Relaxed surfaces of ZnTeO4 (P21/c)

Miller indices refer to the conventional cell with roughly a = 5.5 Å, b = 4.7 Å, c = 5.6 Å, beta = 112.7°. A slab's termination, or an adsorbate's site, needn't be the most stable one. Unless it was free, the lattice is the bulk crystal's, which may come from another functional.

A (11-1) slab (32 O, 8 Te and 8 Zn atoms), relaxed in r2SCAN+rVV10:
48
Lattice="6.1555 0 0 3.031 6.5974 0 0 0 26.8289" pbc="T T F"
O 7.462 6.354 7.048
O 1.659 0.072 7.214
Zn 6.085 0.018 8.067
O 5.988 2.179 8.127
O 3.132 2.028 8.263
O 3.191 4.494 8.263
Te 6.157 6.594 8.325
Te 4.565 3.288 8.6
Zn 7.663 3.327 8.628
O 6.004 4.596 8.64
O 4.512 0.082 9.617
O 1.648 0.188 9.755
O 4.531 3.121 10.481
O 1.659 3.335 10.614
Zn 4.646 0.028 11.623
O 3.166 5.262 11.578
Te 1.569 0.029 11.658
O 6.298 1.233 11.748
O 6.024 5.418 11.758
O 3.001 1.37 11.95
Te 3.061 3.321 11.86
Zn 6.164 3.338 11.906
O 4.501 3.329 13.028
O 1.64 3.507 13.16
O 4.515 6.451 13.669
O 4.779 0.032 13.801
Zn 3.116 0.022 14.923
O 6.279 1.99 14.879
Te 0.064 0.04 14.969
O 2.982 2.127 15.081
O 6.287 4.54 15.071
Te 1.556 3.331 15.171
Zn 4.635 3.333 15.206
O 2.99 4.696 15.251
O 1.465 0.025 16.215
O 4.75 0.24 16.348
O 1.477 3.173 17.074
O 4.768 3.279 17.212
Zn 1.617 0.033 18.201
Te 4.715 0.073 18.229
O 6.307 5.362 18.189
Te 6.154 3.364 18.504
O 6.148 1.332 18.566
O 2.965 5.464 18.566
O 3.292 1.182 18.702
Zn 3.195 3.343 18.762
O 7.621 3.289 19.615
O 4.849 3.604 19.781

A (10-1) slab (24 O, 6 Te and 6 Zn atoms), relaxed in r2SCAN+rVV10:
36
Lattice="4.6797 0 0 0 6.1555 0 0 0 27.5999" pbc="T T F"
O 2.9 5.973 6.965
O 3.281 3.218 7.073
Zn 2.615 1.543 7.879
Te 2.403 4.541 8.024
O 1.297 3.171 8.684
O 1.229 6.009 8.795
O 3.827 1.359 9.473
O 3.575 4.675 9.544
Zn 0.037 3.023 10.303
Te 0.046 6.104 10.316
O 1.098 1.392 11.131
O 0.873 4.667 11.173
O 3.45 0.035 11.823
O 3.218 2.892 11.778
Te 2.378 1.469 12.637
Zn 2.376 4.546 12.638
O 1.526 0.046 13.487
O 1.309 2.902 13.461
O 3.648 1.551 14.139
O 3.866 4.407 14.113
Te 0.038 2.984 14.963
Zn 0.036 6.063 14.962
O 0.878 1.561 15.822
O 1.11 4.418 15.777
O 3.212 5.942 16.427
O 3.438 3.061 16.468
Zn 2.377 1.43 17.297
Te 2.386 4.505 17.284
O 1.487 3.094 18.127
O 1.235 5.934 18.056
O 3.568 4.599 18.805
O 3.637 1.282 18.916
Te 0.063 6.068 19.576
Zn 0.276 2.91 19.721
O 0.941 1.235 20.527
O 0.56 4.635 20.635

A (010) slab (24 O, 6 Te and 6 Zn atoms), relaxed in r2SCAN+rVV10:
36
Lattice="5.551 0 0 2.1899 5.1569 0 0 0 28.0819" pbc="T T F"
O 5.352 1.774 7.13
O 3.611 4.019 7.153
Zn 0.189 0.093 8.133
Te 4.008 2.52 8.153
O 3.728 0.823 8.892
O 2.319 3.278 9.121
O 5.097 3.314 9.524
O 1.078 0.898 9.764
Te 1.139 2.619 10.502
Zn 2.774 0.026 10.551
O 6.624 4.293 11.322
O 2.642 1.882 11.534
O 5.419 1.899 11.851
O 3.846 4.29 12.053
Zn 0.018 0.041 12.856
Te 3.901 2.616 12.869
O 3.931 0.94 13.683
O 2.376 3.35 13.884
O 5.152 3.35 14.198
O 1.155 0.94 14.399
Zn 2.794 0.041 15.226
Te 1.126 2.616 15.213
O 6.622 4.29 16.029
O 2.643 1.899 16.231
O 5.417 1.882 16.548
O 3.849 4.293 16.76
Zn 5.55 0.026 17.531
Te 3.914 2.619 17.58
O 3.853 0.898 18.318
O 2.321 3.314 18.558
O 5.094 3.278 18.961
O 0.953 0.823 19.189
Zn 2.965 0.093 19.949
Te 1.232 2.52 19.929
O 6.387 4.019 20.929
O 2.577 1.774 20.952

A (11-1) slab (48 O, 12 Te and 12 Zn atoms), relaxed in r2SCAN+rVV10 with the first 24 atoms held:
72
Lattice="6.1555 0 0 3.031 6.5974 0 0 0 33.4262" pbc="T T F"
O 4.515 6.471 13.727
O 4.778 0.047 13.862
O 6.28 2.002 14.904
Te 0.047 0.041 15.064
Zn 3.125 0.041 15.064
O 2.986 2.138 15.077
Te 1.562 3.34 15.064
Zn 4.64 3.34 15.064
O 6.294 4.542 15.05
O 3 4.678 15.224
O 1.471 0.035 16.266
O 4.765 0.21 16.4
O 1.484 3.193 17.026
O 4.778 3.367 17.16
O 6.28 5.322 18.203
O 3.263 1.264 18.349
Zn 1.609 0.062 18.362
Te 4.687 0.062 18.362
Zn 3.125 3.361 18.362
Te 6.202 3.361 18.362
O 2.986 5.457 18.376
O 6.124 1.4 18.522
O 7.626 3.355 19.565
O 4.765 3.529 19.699
O 7.455 6.342 7.098
O 1.658 0.074 7.263
Zn 6.08 0.013 8.107
O 5.986 2.177 8.094
O 3.19 4.486 8.224
O 3.133 2.022 8.276
Te 6.153 6.59 8.379
Te 4.566 3.287 8.57
Zn 7.664 3.321 8.586
O 6.005 4.586 8.656
O 4.513 0.085 9.666
O 1.65 0.169 9.807
O 4.536 3.124 10.455
O 1.669 3.332 10.574
O 3.163 5.257 11.599
Te 1.57 0.024 11.727
Zn 4.648 0.033 11.697
O 6.301 1.237 11.773
Te 3.071 3.316 11.814
Zn 6.167 3.337 11.837
O 6.03 5.415 11.799
O 3.004 1.378 11.958
O 4.509 3.32 12.986
O 1.636 3.503 13.106
O 7.644 6.496 20.32
O 1.74 0.082 20.44
O 3.245 2.024 21.468
Zn 0.082 0.065 21.589
Te 3.178 0.086 21.613
O 3.25 4.585 21.627
O 6.103 2.165 21.653
Zn 1.601 3.369 21.729
Te 4.679 3.378 21.7
O 6.117 4.743 21.827
O 4.58 0.07 22.852
O 1.713 0.278 22.971
O 4.599 3.233 23.619
O 1.736 3.317 23.761
Zn 4.741 0.081 24.841
O 3.275 5.413 24.77
Te 1.683 0.115 24.856
Te 3.127 3.409 25.047
O 3.116 1.381 25.15
O 6.09 5.513 25.202
O 6.418 1.225 25.332
Zn 6.324 3.39 25.319
O 4.591 3.328 26.163
O 1.825 3.658 26.329
